Relaxed surfaces of NbTa6W3 (P4/mmm)

Miller indices refer to the conventional cell with roughly a = 3.3 Å, c = 16.3 Å. A slab's termination, or an adsorbate's site, needn't be the most stable one. Unless it was free, the lattice is the bulk crystal's, which may come from another functional.

A (001) slab (1 Nb, 6 Ta and 3 W atoms), relaxed in r2SCAN with the first 4 atoms held:
10
Lattice="3.2511 0 0 0 3.2511 0 0 0 29.5822" pbc="T T F"
W 1.626 1.626 12.407
Ta 0 0 14.025
W 1.626 1.626 15.624
Ta 0 0 17.223
Nb 0 0 7.606
Ta 1.626 1.626 9.115
Ta 0 0 10.82
W 1.626 1.626 18.86
Ta 0 0 20.432
Ta 1.626 1.626 21.99

A (110) slab (5 Nb, 30 Ta and 15 W atoms), relaxed in r2SCAN:
50
Lattice="4.5978 0 0 0 16.3476 0 0 0 24.0956" pbc="T T F"
Nb 2.299 0 7.419
Ta 0 1.668 7.518
Ta 2.299 3.458 7.524
W 0 4.981 7.539
W 0 8.174 7.546
W 0 11.366 7.539
Ta 2.299 12.89 7.524
Ta 0 14.68 7.518
Ta 2.299 6.596 7.557
Ta 2.299 9.751 7.557
Nb 0 0 9.71
Ta 2.299 1.652 9.707
Ta 0 3.374 9.748
Ta 0 12.974 9.748
Ta 2.299 14.695 9.707
W 2.299 4.947 9.757
Ta 0 6.569 9.777
W 2.299 8.174 9.774
Ta 0 9.778 9.777
W 2.299 11.4 9.757
Nb 2.299 0 12.048
Ta 0 1.635 12.048
Ta 2.299 3.362 12.048
W 0 4.929 12.048
Ta 2.299 6.564 12.048
W 0 8.174 12.048
Ta 2.299 9.784 12.048
W 0 11.418 12.048
Ta 2.299 12.986 12.048
Ta 0 14.712 12.048
Ta 0 3.374 14.348
W 2.299 4.947 14.338
Ta 0 6.569 14.319
W 2.299 8.174 14.322
Ta 0 9.778 14.319
W 2.299 11.4 14.338
Ta 0 12.974 14.348
Nb 0 0 14.385
Ta 2.299 1.652 14.389
Ta 2.299 14.695 14.389
Ta 2.299 6.596 16.539
W 0 8.174 16.55
Ta 2.299 9.751 16.539
Ta 0 1.668 16.578
Ta 2.299 3.458 16.571
W 0 4.981 16.556
W 0 11.366 16.556
Ta 2.299 12.89 16.571
Ta 0 14.68 16.578
Nb 2.299 0 16.677

A (105) slab (5 Nb, 30 Ta and 15 W atoms), relaxed in r2SCAN:
50
Lattice="3.2511 0 0 0 23.0541 0 0 0 24.2916" pbc="T T F"
Nb 0 13.976 7.471
Ta 1.626 16.28 7.531
Ta 0 9.073 7.567
Ta 1.626 11.552 7.596
Ta 0 18.688 7.608
W 1.626 20.889 7.634
Ta 0 0.093 7.665
W 1.626 2.347 7.673
Ta 0 4.578 7.679
W 1.626 6.893 7.69
Ta 1.626 13.964 9.731
Ta 1.626 9.229 9.834
Nb 0 11.608 9.761
Ta 0 16.32 9.819
W 1.626 18.587 9.816
W 1.626 0.073 9.889
Ta 0 2.333 9.913
W 1.626 4.603 9.907
Ta 0 6.863 9.873
Ta 0 20.863 9.876
Nb 0 9.3 12.146
Ta 1.626 11.647 12.062
Ta 0 14.027 12.103
W 1.626 16.271 12.076
Ta 0 18.55 12.113
W 1.626 20.827 12.146
Ta 0 0.05 12.178
W 1.626 2.328 12.216
Ta 0 4.572 12.189
Ta 1.626 6.953 12.23
Ta 0 11.737 14.418
W 1.626 13.997 14.385
Ta 0 16.267 14.379
W 1.626 18.527 14.402
Ta 0 20.791 14.415
W 1.626 0.012 14.475
Ta 0 2.279 14.473
Nb 0 6.991 14.531
Ta 1.626 9.37 14.458
Ta 1.626 4.635 14.561
W 1.626 11.706 16.602
Ta 0 14.022 16.613
W 1.626 16.253 16.618
Ta 0 18.506 16.627
Ta 1.626 7.048 16.696
Ta 0 9.527 16.725
W 1.626 20.764 16.657
Ta 0 22.965 16.683
Ta 1.626 2.32 16.761
Nb 0 4.623 16.821

A (111) slab (10 Nb, 60 Ta and 30 W atoms), relaxed in r2SCAN:
100
Lattice="4.5978 0 0 0 33.0169 0 0 0 26.2825" pbc="T T F"
Nb 0 0.211 7.653
Ta 2.299 1.805 7.814
Ta 0 18.42 7.868
Ta 2.299 20.086 7.996
Ta 0 3.399 8.056
W 0 21.512 8.244
W 2.299 4.95 8.287
Ta 0 6.513 8.489
Ta 2.299 23.143 8.482
W 2.299 8.064 8.683
W 0 24.673 8.692
Ta 0 9.638 8.896
Ta 2.299 26.226 8.93
W 2.299 11.228 9.085
W 0 27.81 9.143
Ta 0 12.739 9.26
Ta 2.299 29.306 9.328
Ta 2.299 14.482 9.479
Ta 0 31 9.523
Nb 0 16.115 9.561
Nb 2.299 32.656 9.598
Ta 2.299 17.821 9.744
Ta 0 1.322 10.026
Ta 0 19.563 10.21
Ta 2.299 3.008 10.28
W 2.299 21.132 10.419
W 0 4.575 10.464
Ta 2.299 6.182 10.698
Ta 0 22.734 10.674
W 0 7.766 10.892
W 2.299 24.319 10.904
Ta 2.299 9.356 11.096
Ta 0 25.903 11.137
W 0 10.969 11.292
W 2.299 27.511 11.367
Ta 2.299 12.525 11.495
Ta 0 29.059 11.595
Ta 0 14.257 11.67
Ta 2.299 30.76 11.808
Nb 2.299 15.894 11.879
Nb 0 32.354 12.036
Ta 0 17.476 12.142
Ta 2.299 0.941 12.292
Ta 2.299 19.179 12.418
Ta 0 2.669 12.52
W 2.299 4.238 12.729
W 0 20.747 12.662
Ta 0 5.849 12.936
Ta 2.299 22.365 12.908
W 2.299 7.454 13.141
W 0 23.962 13.141
Ta 0 9.058 13.346
Ta 2.299 25.559 13.374
W 2.299 10.67 13.554
W 0 27.178 13.62
Ta 0 12.239 13.763
Ta 2.299 28.745 13.865
Ta 2.299 13.967 13.991
Ta 0 30.449 14.141
Nb 0 15.571 14.247
Nb 2.299 32.031 14.404
Ta 2.299 17.165 14.474
Ta 0 0.651 14.612
Ta 0 18.865 14.688
Ta 2.299 2.382 14.788
W 2.299 20.414 14.916
W 0 3.939 14.99
Ta 0 22.022 15.145
Ta 2.299 5.552 15.186
W 0 7.142 15.39
W 2.299 23.606 15.379
Ta 2.299 8.726 15.584
Ta 0 25.191 15.608
W 0 10.333 15.818
W 2.299 26.792 15.863
Ta 2.299 11.9 16.002
Ta 0 28.361 16.072
Ta 0 13.585 16.257
Ta 2.299 30.104 16.539
Nb 2.299 15.269 16.685
Nb 0 31.81 16.721
Ta 2.299 0.426 16.804
Ta 0 16.925 16.759
Ta 0 2.169 17.022
Ta 2.299 18.619 16.955
W 0 20.115 17.139
W 2.299 3.68 17.198
Ta 0 5.27 17.387
Ta 2.299 21.699 17.352
W 2.299 6.844 17.599
W 0 23.251 17.59
Ta 0 8.395 17.793
Ta 2.299 24.781 17.801
W 2.299 9.958 17.995
W 0 26.413 18.039
Ta 0 11.509 18.226
Ta 2.299 27.838 18.286
Ta 0 29.505 18.415
Ta 2.299 13.103 18.468
Nb 0 14.697 18.629
